Relaxed point defects in GeCu2S2Te (Cc)

Each is one defect in a periodic cell, named by the atoms that it adds and removes. Nearby atoms may have rearranged, and its site needn't be the most stable one. Unless it was free, the lattice is the bulk crystal's, which may come from another functional.

One S vacancy (Cu16Ge8S15Te8, charge -2), relaxed in r2SCAN:
47
Lattice="-5.5517 -5.8385 6.3839 -5.5517 5.8385 6.3839 -7.8248 -5.8385 -6.4372" pbc="T T T"
Ge -8.946 -6.926 -3.182
S -6.778 -2.96 -2.321
Te -10.141 -4.804 -2.233
Cu -10.037 -1.282 -0.465
Cu -6.487 -3.15 -0.061
Cu -13.28 -3.012 -0.13
Cu -3.583 -0.973 -0.135
Ge -10.1 -4.783 0.603
Te -11.372 -7.571 0.66
Te -7.81 -1.062 0.7
Te -1.142 -0.882 0.693
Ge -12.731 -10.308 0.751
S -4.402 -2.871 0.814
S -11.197 -2.643 0.764
S -7.714 -4.784 0.878
Cu -14.657 -4.87 2.9
Cu -11.026 -2.596 3.037
Cu -14.44 -8.659 3.061
Cu -4.389 -2.763 3.12
Cu -4.67 0.957 3.114
Ge -11.05 -7.135 3.19
Cu -7.952 -4.871 3.181
Cu -11.642 0.95 3.244
Ge -7.737 -1.156 3.348
S -15.566 -6.767 3.78
Te -12.217 -4.791 3.771
S -15.565 -2.983 3.812
Te -9.047 1.103 3.835
S -8.917 -6.825 3.942
S -8.934 -2.959 3.971
S -12.353 -1.012 3.98
S -5.582 -0.976 3.96
S -5.523 2.913 3.97
Te -5.535 -4.736 4.275
Cu -14.943 -2.7 5.908
Cu -8.785 -3.217 6.268
Cu -5.95 -1.033 6.264
Cu -12.549 -0.839 6.29
Ge -12.071 -4.695 6.45
Ge -8.787 1.173 6.515
S -6.608 1.002 7.05
Te -10.033 -1.07 7.087
S -9.978 -4.914 7.18
S -6.739 -2.973 7.221
S -13.18 -2.865 7.171
Cu -13.19 -2.679 9.499
Ge -9.956 -1.052 9.743

One Te vacancy (Cu16Ge8S16Te7, charge -2), loosely relaxed in r2SCAN:
47
Lattice="-5.5517 -5.8385 6.3839 -5.5517 5.8385 6.3839 -7.8248 -5.8385 -6.4372" pbc="T T T"
Ge -8.839 -6.914 -3.014
Te -10.075 -4.762 -2.364
S -6.679 -2.95 -2.332
Cu -6.561 -3.177 -0.066
Cu -13.189 -3.094 -0.108
Cu -10.229 -0.897 -0.136
Cu -3.62 -0.927 -0.142
Ge -13.257 -10.485 0.161
Ge -10.185 -4.981 0.444
S -11.083 -2.818 0.749
Te -7.79 -1.086 0.735
S -7.843 -4.837 0.799
S -4.43 -2.849 0.811
Te -1.15 -1.049 0.778
Ge -10.981 -7.253 2.789
Cu -11.019 -2.701 3.042
Cu -14.311 -8.564 3.135
Cu -8.087 -4.944 3.082
Cu -14.683 -4.84 3.1
Cu -4.305 -2.69 3.1
Cu -11.398 1.006 3.125
Cu -4.637 0.963 3.089
Ge -7.707 -1.163 3.383
Te -12.191 -4.87 3.81
S -15.542 -6.789 3.947
Te -8.906 1.119 3.936
S -8.945 -6.855 3.954
Te -5.602 -4.743 3.96
S -8.896 -2.985 3.99
S -15.583 -2.917 3.981
S -12.224 -0.973 3.959
S -5.522 -0.952 3.988
S -5.525 2.878 3.998
Cu -15.275 -3.406 6.146
Cu -6.111 -0.942 6.179
Cu -8.703 -3.084 6.293
Cu -12.535 -0.873 6.257
Ge -12.103 -4.686 6.431
Ge -8.78 1.198 6.571
S -13.306 -2.86 7.119
Te -10.045 -1.049 7.137
S -16.663 -4.811 7.194
S -9.97 -4.821 7.164
S -6.61 1.007 7.198
S -6.597 -2.817 7.258
Cu -13.174 -2.636 9.437
Ge -9.877 -1.15 9.791

One Cu vacancy (Cu15Ge8S16Te8, charge -1), loosely relaxed in r2SCAN:
47
Lattice="-5.5517 -5.8385 6.3839 -5.5517 5.8385 6.3839 -7.8248 -5.8385 -6.4372" pbc="T T T"
Ge -8.865 -7.025 -3.063
Te -10.066 -4.759 -2.475
S -6.689 -2.971 -2.414
Cu -13.207 -3.135 -0.136
Cu -6.563 -3.131 -0.113
Cu -3.614 -0.952 -0.125
Cu -10.33 -0.877 -0.117
Ge -13.274 -10.505 0.155
Ge -9.972 -4.713 0.165
Te -11.037 -7.074 0.671
Te -7.832 -1.055 0.733
Te -1.157 -1.079 0.73
S -7.8 -4.847 0.766
S -11.114 -2.852 0.764
S -4.449 -2.878 0.775
Cu -14.339 -8.522 3.055
Cu -14.754 -4.855 3.053
Cu -8.067 -4.915 3.071
Cu -10.995 -2.691 3.064
Cu -4.291 -2.679 3.062
Cu -11.426 0.927 3.052
Cu -4.707 0.921 3.1
Ge -11.053 -7.015 3.295
Ge -7.699 -1.165 3.364
S -15.578 -6.8 3.946
Te -12.276 -4.76 3.918
Te -5.603 -4.744 3.94
S -15.598 -2.943 3.94
Te -8.935 1.08 3.936
S -8.901 -6.842 3.958
S -8.893 -2.978 3.979
S -12.258 -0.994 3.958
S -5.549 -0.997 3.999
S -5.537 2.858 3.999
Cu -8.759 -3.131 6.288
Cu -5.682 -0.956 6.348
Cu -12.509 -0.943 6.271
Ge -12.128 -4.63 6.571
Ge -8.764 1.164 6.567
Te -10.039 -1.063 7.129
S -9.971 -4.868 7.174
S -16.712 -4.786 7.159
S -13.305 -2.868 7.171
S -6.658 -2.857 7.191
S -6.601 0.973 7.181
Cu -13.177 -2.695 9.44
Ge -9.911 -1.158 9.774

One Ge vacancy (Cu16Ge7S16Te8, charge -4), loosely relaxed in r2SCAN:
47
Lattice="-5.5517 -5.8385 6.3839 -5.5517 5.8385 6.3839 -7.8248 -5.8385 -6.4372" pbc="T T T"
Ge -8.9 -7.076 -3.229
Te -10.036 -4.763 -2.477
S -6.734 -3.005 -2.431
Cu -10.264 -0.859 -0.154
Cu -6.516 -3.195 -0.134
Cu -13.31 -2.967 -0.102
Cu -3.45 -0.986 -0.019
Ge -10.011 -4.694 0.179
Te -11.193 -7.033 0.701
S -11.133 -2.797 0.726
Te -7.787 -1.127 0.729
Te -0.999 -0.754 0.709
S -7.821 -4.849 0.799
S -4.428 -2.879 0.826
Cu -14.397 -8.505 2.874
Cu -14.765 -4.897 3.038
Cu -11.007 -2.673 3.025
Cu -11.481 0.908 2.966
Cu -7.924 -4.923 3.133
Cu -4.664 0.969 3.099
Cu -4.363 -2.832 3.156
Ge -11.035 -7.069 3.339
Ge -7.667 -1.178 3.378
S -15.612 -6.839 3.914
Te -12.268 -4.777 3.92
S -8.9 -2.981 3.944
S -12.309 -1.012 3.939
Te -9.013 1.059 3.948
S -8.883 -6.842 3.999
S -15.589 -2.999 4.007
S -5.506 -0.977 3.987
S -5.522 2.908 3.986
Te -5.623 -4.797 4.261
Cu -12.512 -0.883 6.232
Cu -15.372 -3.259 6.322
Cu -8.716 -3.101 6.29
Cu -5.869 -1.017 6.33
Ge -12.088 -4.68 6.583
Ge -8.715 1.181 6.597
S -6.642 -2.954 7.098
Te -10.051 -1.047 7.08
S -16.626 -4.864 7.162
S -9.929 -4.852 7.162
S -13.256 -2.839 7.173
S -6.554 1.016 7.19
Cu -13.202 -2.741 9.495
Ge -9.981 -1.023 9.741

One Ge vacancy (Cu16Ge7S16Te8, charge -3, atomic moments summing to 0.9 μB), loosely relaxed in r2SCAN:
47
Lattice="-5.5517 -5.8385 6.3839 -5.5517 5.8385 6.3839 -7.8248 -5.8385 -6.4372" pbc="T T T"
Ge -8.892 -7.069 -3.223
Te -10.043 -4.772 -2.469
S -6.715 -3.018 -2.459
Cu -6.51 -3.198 -0.157
Cu -13.308 -2.978 -0.101
Cu -10.245 -0.865 -0.15
Cu -3.46 -0.989 -0.023
Ge -10 -4.69 0.185
Te -11.193 -7.013 0.703
S -11.134 -2.805 0.735
Te -7.779 -1.133 0.722
Te -1.009 -0.77 0.714
S -7.809 -4.844 0.805
S -4.433 -2.886 0.824
Cu -14.387 -8.521 2.898
Cu -11.452 0.885 2.948
Cu -14.767 -4.895 3.036
Cu -11.004 -2.687 3.039
Cu -7.926 -4.915 3.137
Cu -4.665 0.971 3.098
Cu -4.367 -2.817 3.155
Ge -11.03 -7.059 3.335
Ge -7.677 -1.18 3.375
S -15.6 -6.842 3.914
Te -12.278 -4.782 3.915
S -12.299 -1.013 3.94
Te -8.996 1.072 3.928
S -8.882 -6.841 3.999
S -15.59 -2.993 4
S -8.9 -2.983 3.961
S -5.518 -0.971 3.992
S -5.523 2.909 3.99
Te -5.621 -4.772 4.274
Cu -12.5 -0.879 6.235
Cu -15.378 -3.268 6.313
Cu -8.71 -3.09 6.3
Cu -5.884 -1.017 6.329
Ge -12.094 -4.679 6.575
Ge -8.742 1.167 6.591
S -16.638 -4.87 7.126
S -6.646 -2.946 7.111
Te -10.058 -1.047 7.119
S -9.937 -4.852 7.161
S -13.271 -2.836 7.155
S -6.587 1.018 7.183
Cu -13.19 -2.717 9.471
Ge -9.979 -1.02 9.778

One interstitial S atom (Cu16Ge8S17Te8, charge -2), loosely relaxed in r2SCAN:
49
Lattice="-5.5517 -5.8385 6.3839 -5.5517 5.8385 6.3839 -7.8248 -5.8385 -6.4372" pbc="T T T"
Ge -8.842 -6.985 -3.107
Te -10.134 -4.79 -2.466
S -5.988 -2.76 -1.687
Cu -10.19 -1.252 -0.444
Cu -13.242 -3.079 -0.205
Cu -3.471 -0.832 -0.089
Ge -10.005 -4.895 0.195
Ge -13.149 -10.283 0.353
Cu -6.373 -3.082 0.542
S -11.134 -2.972 0.646
S -7.784 -4.844 0.741
Te -1.036 -0.942 0.714
Te -7.877 -1.08 0.825
Te -11.294 -7.163 0.917
S -4.203 -2.719 1.032
S -12.659 -9.364 2.327
Cu -14.733 -8.567 2.547
Cu -11.256 0.519 2.659
Cu -11.081 -2.672 2.907
Cu -14.734 -4.886 2.997
Cu -7.916 -4.725 3.009
Cu -4.722 0.951 3.056
Cu -4.222 -2.644 3.314
Ge -7.738 -1.018 3.438
Ge -10.839 -6.916 3.578
S -15.547 -6.9 3.712
S -8.993 -2.883 3.778
Te -12.283 -4.748 3.903
S -12.253 -1.036 3.944
S -5.537 2.895 3.933
S -8.667 -6.63 3.987
Te -5.56 -4.699 4.028
S -15.477 -2.977 4.01
S -5.537 -0.926 4
Te -9.085 1.195 3.951
Cu -9.125 -3.14 6.01
Cu -12.528 -0.911 6.221
Cu -15.371 -3.221 6.3
Cu -5.923 -0.922 6.291
Ge -12.212 -4.678 6.544
Ge -8.798 1.253 6.617
S -7.049 -2.819 6.721
S -16.417 -5.159 6.794
S -10.056 -4.83 7.139
Te -10.112 -0.996 7.075
S -6.62 1.053 7.142
S -13.308 -2.823 7.187
Cu -13.211 -2.652 9.504
Ge -9.944 -1.088 9.703

One interstitial Te atom (Cu16Ge8S16Te9, charge -2), loosely relaxed in r2SCAN:
49
Lattice="-5.5517 -5.8385 6.3839 -5.5517 5.8385 6.3839 -7.8248 -5.8385 -6.4372" pbc="T T T"
Ge -8.839 -6.985 -3.064
Te -10.08 -4.712 -2.453
S -6.663 -2.958 -2.458
Cu -6.564 -3.04 -0.164
Cu -13.086 -3.407 -0.107
Cu -10.356 -0.971 -0.14
Cu -3.309 -1.041 0.015
Ge -9.721 -4.658 0.145
Ge -13.267 -10.481 0.208
Te -11.168 -6.825 0.62
Te -7.902 -0.95 0.58
S -11.045 -2.924 0.773
S -4.478 -2.81 0.754
S -7.612 -4.787 0.868
S -3.476 0.927 1.212
Cu -4.97 1.098 2.943
Cu -15.116 -4.914 2.958
Cu -4.347 -2.654 3.034
Cu -14.315 -8.518 3.059
Cu -8.033 -4.85 3.141
Cu -11.032 -2.731 3.084
Cu -11.424 0.897 3.066
Ge -7.687 -1.124 3.167
Ge -11.122 -6.923 3.254
Te -12.625 -4.838 3.567
S -15.668 -6.858 3.944
S -15.652 -2.938 3.921
S -5.55 -0.921 3.899
Te -8.994 1.102 3.89
Te -5.61 -4.701 3.996
S -8.794 -2.85 3.973
S -12.25 -1.013 4.007
S -8.991 -6.69 4.06
S -5.665 2.935 4.095
Te -10.795 -4.388 5.668
Cu -15.605 -3.138 6.197
Cu -5.747 -0.683 6.152
Cu -12.522 -0.928 6.303
Cu -8.436 -3.03 6.381
Ge -8.954 1.16 6.508
S -16.665 -4.875 7.146
Te -10.068 -1.152 7.128
Te -6.421 4.595 7.144
S -6.364 -2.656 7.194
S -6.809 1.004 7.158
S -13.664 -2.636 7.259
Ge -12.315 -4.424 7.723
Cu -13.355 -2.507 9.568
Ge -10 -1.157 9.795

One interstitial Te atom (Cu16Ge8S16Te9, charge -1, atomic moments summing to 0.8 μB), loosely relaxed in r2SCAN:
49
Lattice="-5.5517 -5.8385 6.3839 -5.5517 5.8385 6.3839 -7.8248 -5.8385 -6.4372" pbc="T T T"
Ge -8.863 -6.974 -3.047
S -6.676 -2.959 -2.452
Te -10.048 -4.707 -2.373
Cu -6.549 -3.052 -0.154
Cu -10.346 -0.931 -0.171
Cu -13.101 -3.287 -0.095
Cu -3.458 -0.907 -0.096
Ge -13.277 -10.477 0.174
Ge -9.762 -4.648 0.203
Te -11.152 -6.844 0.6
Te -7.902 -0.984 0.624
S -4.46 -2.795 0.745
S -11.046 -2.87 0.772
S -7.637 -4.785 0.857
S -3.437 0.97 1.332
Cu -15.027 -4.901 2.951
Cu -4.347 -2.64 3.024
Cu -4.964 1.056 3.034
Cu -14.329 -8.501 3.085
Cu -8.034 -4.844 3.132
Cu -11.042 -2.723 3.068
Cu -11.441 0.907 3.06
Ge -11.133 -6.954 3.213
Ge -7.729 -1.145 3.202
Te -12.547 -4.826 3.633
S -15.663 -6.825 3.926
S -8.956 -6.766 3.934
S -15.655 -2.944 3.901
S -5.587 -0.952 3.929
Te -9.005 1.089 3.894
Te -5.598 -4.693 3.975
S -8.856 -2.877 3.989
S -12.265 -1.008 3.985
S -5.648 2.949 4.092
Te -10.673 -4.629 5.779
Cu -15.594 -3.148 6.169
Cu -5.775 -0.76 6.193
Cu -12.5 -0.909 6.283
Cu -8.52 -3.003 6.398
Ge -8.894 1.199 6.494
S -16.687 -4.86 7.14
S -13.604 -2.682 7.147
Te -10.067 -1.071 7.129
S -6.756 1.018 7.145
Te -6.5 4.645 7.139
S -6.427 -2.693 7.218
Ge -12.295 -4.455 7.756
Cu -13.31 -2.594 9.45
Ge -9.994 -1.135 9.786

One interstitial Cu atom (Cu17Ge8S16Te8, charge +1), loosely relaxed in r2SCAN:
49
Lattice="-5.5517 -5.8385 6.3839 -5.5517 5.8385 6.3839 -7.8248 -5.8385 -6.4372" pbc="T T T"
Ge -8.853 -7.027 -3.034
Te -10.089 -4.777 -2.495
S -6.719 -3.046 -2.41
Cu -13.242 -3.177 -0.151
Cu -6.494 -3.115 -0.138
Cu -10.307 -0.916 -0.145
Cu -3.566 -0.963 0.02
Ge -10.004 -4.616 0.117
Ge -13.29 -10.516 0.152
Te -11.232 -6.918 0.726
Te -7.845 -1.116 0.722
S -7.824 -4.814 0.769
S -4.436 -2.887 0.802
S -11.163 -2.821 0.77
Cu -8.701 -6.804 1.657
Cu -14.353 -8.547 3.055
Cu -14.758 -4.922 3.06
Cu -11.003 -2.7 3.057
Cu -4.299 -2.721 3.093
Cu -11.414 0.889 3.066
Cu -4.718 0.905 3.087
Cu -8.058 -4.887 3.174
Ge -11.121 -7.046 3.407
Ge -7.698 -1.192 3.356
S -15.587 -6.844 3.947
Te -12.287 -4.765 3.92
Te -8.953 1.036 3.93
S -8.919 -6.88 4.017
Te -5.593 -4.773 3.957
S -15.59 -2.996 3.964
S -8.919 -2.97 3.997
S -12.25 -1.014 3.967
S -5.546 -1.016 3.974
S -5.544 2.827 3.995
Cu -5.924 -0.951 6.234
Cu -15.453 -3.137 6.265
Cu -8.741 -3.13 6.286
Cu -12.473 -0.947 6.254
Ge -12.083 -4.753 6.54
Ge -8.799 1.146 6.559
S -13.318 -2.946 7.138
Te -10.043 -1.09 7.142
S -9.947 -4.861 7.179
S -16.687 -4.847 7.156
S -6.654 -2.866 7.202
S -6.652 0.971 7.196
Te -6.668 4.727 7.15
Cu -13.179 -2.772 9.466
Ge -9.917 -1.188 9.774

One interstitial Ge atom (Cu16Ge9S16Te8, charge +2), loosely relaxed in r2SCAN:
49
Lattice="-5.5517 -5.8385 6.3839 -5.5517 5.8385 6.3839 -7.8248 -5.8385 -6.4372" pbc="T T T"
Ge -8.898 -7.016 -3.086
Te -10.15 -4.762 -2.575
S -6.744 -2.958 -2.467
Cu -13.276 -3.158 -0.164
Cu -6.513 -3.026 -0.191
Cu -10.32 -0.896 -0.144
Ge -10.073 -4.662 0.029
Cu -3.656 -0.94 0.038
Ge -13.295 -10.485 0.275
S -7.819 -4.815 0.321
Te -11.193 -6.93 0.677
S -11.172 -2.836 0.694
Te -7.877 -1.096 0.738
Te -1.172 -1.092 0.731
S -4.5 -2.879 0.837
Ge -7.201 -6.295 2.11
Cu -11.05 -2.73 2.949
Cu -14.772 -4.897 3.033
Cu -14.4 -8.523 3.052
Cu -4.319 -2.592 3.091
Cu -11.439 0.972 3.066
Cu -4.772 0.956 3.092
Ge -11.141 -6.99 3.303
Ge -7.704 -1.142 3.364
S -12.263 -1.008 3.811
Te -12.313 -4.751 3.875
S -15.622 -2.984 3.929
Te -8.987 1.063 3.932
S -15.581 -6.805 3.959
Cu -8.11 -4.91 4.045
S -8.999 -2.904 3.967
S -5.575 -0.951 4.016
S -5.591 2.866 3.99
S -9.034 -6.954 4.132
Te -5.526 -4.664 4.059
Cu -12.567 -1.081 6.036
Cu -15.504 -3.163 6.199
Cu -8.747 -3.189 6.228
Cu -5.851 -0.922 6.312
Ge -12.145 -4.751 6.489
Ge -8.824 1.199 6.552
S -13.394 -2.951 7.071
Te -10.032 -1.08 7.142
S -16.676 -4.837 7.174
S -10.03 -4.828 7.19
S -6.703 -2.827 7.211
S -6.682 0.996 7.183
Cu -13.219 -2.76 9.389
Ge -9.9 -1.168 9.819

One interstitial Ge atom (Cu16Ge9S16Te8, charge +1, atomic moments summing to 0.7 μB), loosely relaxed in r2SCAN:
49
Lattice="-5.5517 -5.8385 6.3839 -5.5517 5.8385 6.3839 -7.8248 -5.8385 -6.4372" pbc="T T T"
Ge -8.902 -7.007 -3.108
Te -10.166 -4.765 -2.576
S -6.759 -2.976 -2.474
Cu -6.477 -3.028 -0.21
Cu -10.297 -0.938 -0.12
Ge -10.059 -4.679 0.023
Cu -3.658 -0.919 0.047
Ge -13.225 -10.481 0.195
S -7.806 -4.795 0.333
Te -11.19 -6.947 0.68
S -11.191 -2.862 0.683
Te -7.861 -1.119 0.742
Te -1.165 -1.073 0.725
S -4.478 -2.879 0.834
Ge -7.152 -6.216 2.101
Cu -11.064 -2.714 2.929
Cu -14.416 -8.536 3.048
Cu -14.774 -4.902 3.05
Cu -4.323 -2.594 3.091
Cu -11.42 0.967 3.069
Cu -4.813 0.954 3.104
Ge -11.159 -7.003 3.313
Ge -7.721 -1.15 3.374
S -12.27 -1.001 3.803
Te -12.314 -4.744 3.852
S -15.625 -2.978 3.924
Te -8.968 1.089 3.93
S -15.552 -6.814 3.983
Te -5.616 -4.646 3.971
S -9.031 -2.902 3.975
S -5.589 -0.96 4.025
S -5.604 2.87 4.001
Cu -8.166 -4.921 4.124
S -9.075 -6.955 4.157
Cu -12.528 -1.055 6.024
Cu -15.484 -3.17 6.199
Cu -8.741 -3.2 6.245
Cu -5.852 -0.936 6.321
Cu -5.48 2.673 6.276
Ge -12.166 -4.744 6.481
Ge -8.819 1.184 6.558
S -13.375 -2.935 7.054
Te -10.021 -1.092 7.133
S -16.616 -4.862 7.192
S -10.053 -4.822 7.208
S -6.691 -2.853 7.21
S -6.681 0.982 7.198
Cu -13.22 -2.711 9.384
Ge -9.89 -1.152 9.839

S in place of one Cu atom (Cu15Ge8S17Te8, charge +1), loosely relaxed in r2SCAN:
48
Lattice="-5.5517 -5.8385 6.3839 -5.5517 5.8385 6.3839 -7.8248 -5.8385 -6.4372" pbc="T T T"
Ge -8.751 -6.988 -3.076
Te -10.02 -4.769 -2.472
S -6.678 -2.976 -2.428
Cu -6.747 -3.186 -0.168
Cu -10.31 -0.905 -0.176
Cu -13.173 -3.071 -0.093
S -4.286 -1.087 -0.141
Ge -13.237 -10.518 0.142
Ge -9.972 -4.693 0.145
Te -11.187 -6.951 0.681
S -7.826 -4.903 0.777
S -11.084 -2.842 0.769
Te -7.904 -1.069 0.779
Te -1.104 -1.043 0.779
S -4.714 -2.826 0.887
Cu -14.322 -8.526 3.047
Cu -14.684 -4.886 3.023
Cu -11.368 0.962 3.046
Cu -8.043 -4.856 3.063
Cu -10.962 -2.698 3.054
Cu -4.272 -2.637 3.162
Cu -4.674 0.937 3.221
Ge -10.987 -7.032 3.319
Ge -7.698 -1.16 3.414
S -8.78 -6.876 3.669
S -15.545 -6.804 3.921
Te -12.207 -4.777 3.916
Te -5.552 -4.74 3.927
S -15.524 -2.956 3.905
Te -8.907 1.11 3.946
S -8.884 -2.982 4.018
S -12.166 -0.974 3.955
S -5.511 2.883 4.025
S -5.554 -0.973 4.058
Cu -15.409 -3.139 6.196
Cu -12.489 -0.939 6.235
Cu -8.793 -3.175 6.333
Cu -5.809 -0.974 6.357
Ge -12.188 -4.693 6.546
Ge -8.66 1.194 6.581
S -16.636 -4.813 7.139
S -13.32 -2.863 7.112
Te -10.035 -1.02 7.11
S -6.657 -2.894 7.2
S -6.514 1 7.188
S -10.036 -4.777 7.35
Cu -13.1 -2.786 9.369
Ge -9.877 -1.16 9.753

Te in place of one Cu atom (Cu15Ge8S16Te9, charge +1), relaxed in r2SCAN:
48
Lattice="-5.5517 -5.8385 6.3839 -5.5517 5.8385 6.3839 -7.8248 -5.8385 -6.4372" pbc="T T T"
Ge -8.82 -6.917 -3.131
Te -10.092 -4.749 -2.423
S -6.721 -2.973 -2.379
Cu -10.332 -0.974 -0.159
Cu -6.623 -3.15 -0.089
Cu -13.151 -3.138 -0.134
Cu -3.55 -0.979 -0.132
Ge -13.37 -10.463 0.107
Ge -9.967 -4.712 0.216
S -4.515 -2.829 0.746
Te -7.854 -1.051 0.741
S -7.809 -4.876 0.815
S -11.091 -2.859 0.806
Te -11.508 -6.703 0.862
Cu -14.736 -5.011 2.885
Cu -4.372 -2.652 3.015
Cu -14.361 -8.527 3.102
Cu -8.091 -4.886 3.105
Cu -11.015 -2.751 3.098
Cu -11.48 0.935 3.131
Cu -4.691 0.917 3.1
Ge -11.065 -7.003 3.403
Ge -7.743 -1.172 3.354
S -15.594 -2.979 3.536
Te -5.622 -4.727 3.924
Te -8.991 1.087 3.902
S -15.578 -6.803 3.954
S -8.89 -6.825 3.972
Te -12.299 -4.778 3.991
S -8.916 -2.973 4.002
S -12.244 -1.028 3.972
S -5.58 -0.98 3.954
S -5.465 2.855 4.021
Te -14.942 -3.396 6.088
Cu -6.055 -0.959 6.175
Cu -12.428 -0.851 6.242
Cu -8.734 -3.111 6.28
Ge -8.825 1.242 6.527
Ge -11.923 -4.756 6.614
Te -9.992 -1.028 7.115
S -6.66 1.021 7.075
Te -6.661 4.745 7.082
S -16.826 -4.996 7.243
S -9.797 -4.89 7.222
S -6.688 -2.832 7.241
S -12.875 -2.804 7.385
Cu -13.137 -2.704 9.663
Ge -9.905 -1.136 9.756

Cu in place of one S atom (Cu17Ge8S15Te8, charge +1), relaxed in r2SCAN:
48
Lattice="-5.5517 -5.8385 6.3839 -5.5517 5.8385 6.3839 -7.8248 -5.8385 -6.4372" pbc="T T T"
Ge -8.877 -7.005 -3.11
Te -10.102 -4.761 -2.473
S -6.746 -2.93 -2.375
Cu -10.251 -1.363 -0.428
Cu -6.587 -3.07 -0.077
Cu -3.589 -0.898 -0.112
Ge -9.894 -4.729 0.164
Ge -12.757 -10.558 0.403
Te -11.264 -6.902 0.723
Te -1.065 -0.964 0.725
Te -8.003 -0.939 0.742
S -7.736 -4.84 0.82
S -11.179 -2.964 0.793
S -4.485 -2.778 0.813
Cu -10.391 0.762 1.007
Cu -14.784 -4.865 2.946
Cu -14.36 -8.556 2.998
Cu -8.007 -4.889 3.118
Cu -11.003 -2.695 3.085
Cu -4.413 -2.741 3.107
Cu -4.742 0.943 3.091
Cu -11.517 0.955 3.269
Ge -11.049 -6.99 3.357
Ge -7.761 -1.153 3.394
S -15.608 -6.812 3.807
Te -9.035 1.128 3.849
Te -12.338 -4.75 3.881
S -15.642 -2.978 3.893
S -8.893 -6.801 3.979
S -8.905 -2.987 3.98
S -12.279 -1.015 3.97
S -5.602 -0.978 3.964
S -5.562 2.873 3.981
Te -5.569 -4.772 4.139
Cu -15.263 -2.846 6.091
Cu -8.618 -3.219 6.277
Cu -5.936 -0.984 6.271
Cu -12.483 -0.938 6.3
Cu -5.469 2.722 6.287
Ge -12.122 -4.633 6.512
Ge -8.911 1.215 6.549
Te -10.02 -1.123 7.073
S -6.731 0.999 7.1
S -9.977 -4.827 7.181
S -6.502 -3.005 7.182
S -13.352 -2.855 7.195
Cu -13.205 -2.66 9.5
Ge -9.98 -1.13 9.71

Cu in place of one S atom (Cu17Ge8S15Te8, charge -1), loosely relaxed in r2SCAN:
48
Lattice="-5.5517 -5.8385 6.3839 -5.5517 5.8385 6.3839 -7.8248 -5.8385 -6.4372" pbc="T T T"
Ge -8.941 -6.918 -3.104
Te -10.175 -4.781 -2.283
S -6.82 -2.952 -2.331
Cu -13.191 -3.091 -0.096
Cu -3.604 -0.986 -0.142
Cu -10.48 -0.466 -0.115
Cu -6.585 -3.123 -0.048
Ge -12.835 -10.702 0.282
Ge -10.17 -4.664 0.538
Te -7.958 -1.011 0.646
Te -11.148 -7.461 0.668
S -11.112 -2.486 0.708
Te -1.157 -1.039 0.719
S -7.785 -4.839 0.827
S -4.44 -2.878 0.792
Cu -14.688 -4.969 2.894
Cu -14.457 -8.597 3.045
Cu -11.021 -2.62 2.981
Cu -8.084 -4.906 3.105
Cu -4.404 -2.748 3.095
Cu -4.709 0.905 3.09
Ge -11.056 -7.124 3.227
Ge -7.763 -1.181 3.294
Cu -11.542 0.932 3.494
Te -12.228 -4.791 3.748
S -15.592 -3.018 3.767
Te -9.019 1.105 3.806
S -8.917 -6.868 3.947
S -15.615 -6.761 3.948
S -8.946 -2.973 3.96
S -12.336 -1.051 4.001
S -5.622 -1.005 3.957
S -5.522 2.88 3.972
Te -5.64 -4.777 4.073
Cu -14.939 -3.063 5.863
Cu -8.677 -3.237 6.266
Cu -5.82 -1.144 6.326
Cu -12.496 -0.897 6.318
Ge -12.04 -4.747 6.427
Ge -8.749 1.17 6.53
S -13.157 -2.918 7.137
Te -9.967 -1.109 7.076
S -6.544 0.92 7.058
S -9.948 -4.907 7.166
S -6.608 -3.107 7.2
Cu -16.342 -4.188 7.585
Cu -13.155 -2.684 9.461
Ge -9.932 -1.113 9.721

Cu in place of one S atom (Cu17Ge8S15Te8, charge -3), loosely relaxed in r2SCAN:
48
Lattice="-5.5517 -5.8385 6.3839 -5.5517 5.8385 6.3839 -7.8248 -5.8385 -6.4372" pbc="T T T"
Ge -8.99 -6.966 -3.082
Cu -6.223 -4.912 -2.94
S -6.865 -2.923 -2.306
Te -10.184 -4.8 -2.236
Cu -10.321 -0.537 -0.151
Cu -13.082 -3.095 -0.074
Cu -3.57 -1.03 -0.086
Cu -6.532 -3.167 -0.031
Ge -12.798 -10.681 0.356
Ge -10.154 -4.715 0.598
Te -7.831 -1.042 0.593
Te -11.019 -7.599 0.682
S -11.003 -2.492 0.739
Te -1.112 -1.078 0.739
S -13.984 -4.988 0.844
S -7.766 -4.845 0.858
S -4.455 -2.869 0.886
Cu -14.752 -4.953 2.954
Cu -11.04 -2.659 3.004
Cu -14.501 -8.594 3.072
Cu -8.083 -4.905 3.145
Cu -4.714 0.926 3.141
Ge -11.069 -7.126 3.223
Cu -4.489 -2.711 3.159
Ge -7.847 -1.091 3.247
Te -9.255 1.143 3.457
S -15.671 -3.04 3.822
S -15.663 -6.78 3.943
Te -12.241 -4.805 3.853
S -8.934 -6.87 3.983
S -8.943 -2.939 3.964
S -12.384 -1.088 4.006
S -5.715 -0.946 4.007
S -5.555 2.893 4.006
Te -5.651 -4.79 4.126
Cu -14.797 -3.249 5.833
Cu -8.662 -3.128 6.28
Cu -12.369 -0.834 6.31
Cu -5.703 -1.183 6.378
Ge -8.399 1.377 6.367
Ge -11.89 -4.747 6.496
Te -9.849 -0.948 7.048
S -13.033 -2.895 7.106
S -9.814 -4.886 7.235
S -6.59 -3.096 7.233
Cu -16.224 -4.339 7.627
Cu -13.177 -2.7 9.438
Ge -9.976 -1.113 9.651
